Relaxed crystal structures

BaLa2ZnO5 (I4/mcm), relaxed in r2SCAN+rVV10:
{"group": "I4/mcm", "cell": {"a": 6.875, "c": 11.543}, "sites": [["Ba", "4a", 0, 0, 0.25], ["La", "8h", 0.1738, 0.6738, 0], ["Zn", "4b", 0, 0.5, 0.25], ["O", "4c", 0, 0, 0], ["O", "16l", 0.1457, 0.6457, 0.3659]]}

CaLa2PtO6 (P21/c), relaxed in r2SCAN+rVV10:
{"group": "P2_1/c", "cell": {"a": 5.671, "b": 5.919, "c": 9.875, "beta": 124.54}, "sites": [["Ca", "2a", 0, 0, 0], ["La", "4e", 0.2658, 0.0574, 0.7492], ["Pt", "2d", 0.5, 0, 0.5], ["O", "4e", 0.1581, 0.04, 0.2657], ["O", "4e", 0.2635, 0.6873, 0.0526], ["O", "4e", 0.3791, 0.2148, 0.0594]]}

CaLa2TiO6 (P21/c), relaxed in r2SCAN+rVV10:
{"group": "P2_1/c", "cell": {"a": 5.664, "b": 5.855, "c": 9.876, "beta": 124.79}, "sites": [["Ca", "2a", 0, 0, 0], ["La", "4e", 0.2614, 0.0511, 0.7483], ["Ti", "2d", 0.5, 0, 0.5], ["O", "4e", 0.1643, 0.0407, 0.2702], ["O", "4e", 0.2707, 0.6821, 0.0514], ["O", "4e", 0.3826, 0.2196, 0.0609]]}

La5AuTe4 (I4/m), relaxed in r2SCAN+rVV10:
{"group": "I4/m", "cell": {"a": 10.124, "c": 6.449}, "sites": [["La", "2a", 0, 0, 0], ["La", "8h", 0.2134, 0.4017, 0], ["Au", "2b", 0, 0, 0.5], ["Te", "8h", 0.0932, 0.696, 0]]}

La2Ti2O7 (Fd-3m), relaxed in r2SCAN+rVV10:
{"group": "Fd-3m", "origin": 2, "cell": {"a": 10.402}, "sites": [["La", "16c", 0, 0, 0], ["Ti", "16d", 0.5, 0.5, 0.5], ["O", "8a", 0.125, 0.125, 0.125], ["O", "48f", 0.4278, 0.125, 0.125]]}
